Relaxed structures from a DFT study of a neutral Sn atom on C's site in H-covered diamond(111)

They can include metastable forms, forms that only their symmetry keeps from distorting, and reference structures, such as a clean host or a free molecule. Many lattices were held, and may come from another functional. Learned potentials proposed many of the starting structures, and made any amorphous part.

A slab (191 C, 32 H and 1 Sn atoms), relaxed in r2SCAN+rVV10 with the first 48 atoms held:
224
Lattice="10.0618 0 0 -5.0309 8.7138 0 0 0 25" pbc="T T F"
H 1.258 0.726 6
H 3.773 0.726 6
H 6.289 0.726 6
H 8.804 0.726 6
H 0 2.905 6
H 2.515 2.905 6
H 5.031 2.905 6
H 7.546 2.905 6
H -1.258 5.083 6
H 1.258 5.083 6
H 3.773 5.083 6
H 6.289 5.083 6
H -2.515 7.261 6
H 0 7.261 6
H 2.515 7.261 6
H 5.031 7.261 6
C 1.258 0.726 7.08
C 3.773 0.726 7.08
C 6.289 0.726 7.08
C 8.804 0.726 7.08
C 0 2.905 7.08
C 2.515 2.905 7.08
C 5.031 2.905 7.08
C 7.546 2.905 7.08
C -1.258 5.083 7.08
C 1.258 5.083 7.08
C 3.773 5.083 7.08
C 6.289 5.083 7.08
C -2.515 7.261 7.08
C 0 7.261 7.08
C 2.515 7.261 7.08
C 5.031 7.261 7.08
C 0 0 7.594
C 2.515 0 7.594
C 5.031 0 7.594
C 7.546 0 7.594
C -1.258 2.179 7.594
C 1.258 2.179 7.594
C 3.773 2.179 7.594
C 6.289 2.179 7.594
C -2.515 4.357 7.594
C 0 4.357 7.594
C 2.515 4.357 7.594
C 5.031 4.357 7.594
C -3.773 6.535 7.594
C -1.258 6.535 7.594
C 1.258 6.535 7.594
C 3.773 6.535 7.594
C 1.242 2.187 9.094
C 3.789 2.187 9.094
C 2.516 4.364 9.15
C 1.259 6.536 9.149
C 3.773 6.536 9.149
C -2.515 8.696 9.094
C 0.006 8.711 9.15
C 2.516 8.713 9.149
C 5.025 8.71 9.149
C 6.291 2.177 9.151
C 8.802 2.177 9.151
C -2.515 4.357 9.152
C 0 4.359 9.151
C 5.031 4.359 9.151
C -1.255 6.535 9.151
C 6.287 6.534 9.151
C 2.516 1.452 9.369
C -0.008 1.444 9.669
C 5.039 1.444 9.669
C 7.547 1.451 9.671
C -1.257 3.63 9.672
C 1.261 3.642 9.669
C 3.77 3.642 9.669
C 6.288 3.63 9.672
C -2.515 5.81 9.672
C 0.002 5.81 9.671
C 2.516 5.814 9.669
C 5.03 5.81 9.671
C -3.784 7.985 9.669
C -1.246 7.985 9.669
C 1.262 7.985 9.669
C 3.769 7.985 9.669
C -0.074 1.43 11.248
C 5.105 1.43 11.248
C 7.547 1.448 11.229
Sn 2.516 1.452 11.246
C -1.259 3.632 11.228
C 6.291 3.632 11.228
C 1.24 3.706 11.248
C 3.792 3.706 11.248
C -2.515 5.807 11.228
C 0.004 5.811 11.229
C 2.516 5.822 11.225
C 5.028 5.811 11.229
C -3.829 7.934 11.248
C -1.201 7.935 11.248
C 1.269 7.981 11.225
C 3.763 7.981 11.225
C 6.334 0.728 11.745
C 8.76 0.728 11.745
C 7.547 2.904 11.745
C -1.257 5.083 11.745
C 1.234 5.121 11.745
C 3.798 5.121 11.745
C 6.289 5.083 11.745
C 0.021 7.222 11.745
C 5.01 7.222 11.745
C 2.516 7.261 11.743
C -0.008 2.909 11.756
C 5.039 2.909 11.756
C -2.515 7.252 11.756
C 0.985 0.569 11.87
C 4.047 0.569 11.87
C 2.516 3.22 11.87
C 6.302 0.723 13.312
C 8.792 0.723 13.312
C -0.006 2.908 13.304
C 5.038 2.908 13.304
C 7.547 2.905 13.297
C -1.258 5.083 13.297
C 1.254 5.096 13.312
C 3.778 5.096 13.312
C 6.29 5.083 13.297
C -2.515 7.255 13.304
C 0.01 7.252 13.312
C 2.516 7.262 13.303
C 5.022 7.252 13.312
C 1.199 0.692 13.356
C 3.833 0.692 13.356
C 2.516 2.973 13.356
C 1.247 2.185 13.827
C 3.786 2.185 13.827
C 6.294 2.178 13.819
C 8.8 2.178 13.819
C -2.515 4.357 13.812
C -0.002 4.361 13.819
C 5.034 4.361 13.819
C -1.255 6.531 13.819
C 1.26 6.536 13.829
C 3.772 6.536 13.829
C 6.287 6.531 13.819
C -2.515 8.7 13.827
C 2.516 8.712 13.829
C 2.516 4.39 13.872
C 0.029 8.697 13.872
C 5.003 8.697 13.872
C 1.255 2.18 15.37
C 3.777 2.18 15.369
C 6.291 2.179 15.366
C 8.803 2.179 15.366
C -2.515 4.357 15.36
C -0.001 4.358 15.366
C 2.516 4.377 15.394
C 5.033 4.359 15.366
C -1.256 6.534 15.366
C 1.261 6.537 15.379
C 3.771 6.537 15.379
C 6.288 6.534 15.366
C -2.515 8.71 15.369
C 0.018 8.704 15.394
C 2.516 8.711 15.379
C 5.014 8.704 15.394
C -0.004 1.452 15.887
C 2.516 1.452 15.877
C 5.036 1.452 15.886
C 7.547 1.452 15.883
C -1.258 3.631 15.877
C 1.257 3.635 15.886
C 3.776 3.635 15.886
C 6.29 3.631 15.877
C -2.515 5.808 15.877
C 0.001 5.809 15.883
C 2.516 5.817 15.904
C 5.031 5.809 15.883
C -3.775 7.984 15.886
C -1.254 7.984 15.886
C 1.265 7.984 15.904
C 3.767 7.984 15.904
C -0.001 1.454 17.434
C 2.516 1.452 17.427
C 5.033 1.454 17.433
C 7.547 1.453 17.433
C -1.258 3.631 17.427
C 1.257 3.631 17.434
C 3.776 3.631 17.434
C 6.29 3.631 17.427
C -2.515 5.808 17.427
C 0 5.809 17.433
C 2.516 5.813 17.449
C 5.033 5.809 17.433
C -3.772 7.985 17.433
C -1.258 7.986 17.433
C 1.262 7.985 17.449
C 3.77 7.985 17.449
C 1.259 0.726 17.917
C 3.774 0.726 17.917
C 6.29 0.728 17.925
C 8.804 0.728 17.925
C -0.001 2.906 17.919
C 2.516 2.904 17.917
C 5.033 2.905 17.919
C 7.547 2.906 17.915
C -1.258 5.082 17.915
C 1.257 5.083 17.925
C 3.776 5.082 17.925
C 6.291 5.082 17.915
C -2.515 7.259 17.919
C -0.001 7.26 17.925
C 2.516 7.261 17.943
C 5.033 7.26 17.925
H 1.262 0.728 19.023
H 3.771 0.728 19.023
H 6.291 0.737 19.031
H 8.804 0.737 19.031
H -0.005 2.908 19.026
H 2.516 2.901 19.023
H 5.038 2.908 19.025
H 7.547 2.91 19.022
H -1.261 5.081 19.022
H 1.249 5.078 19.031
H 3.784 5.078 19.031
H 6.294 5.081 19.022
H -2.515 7.255 19.025
H -0.008 7.255 19.031
H 2.516 7.261 19.05
H 5.041 7.255 19.031
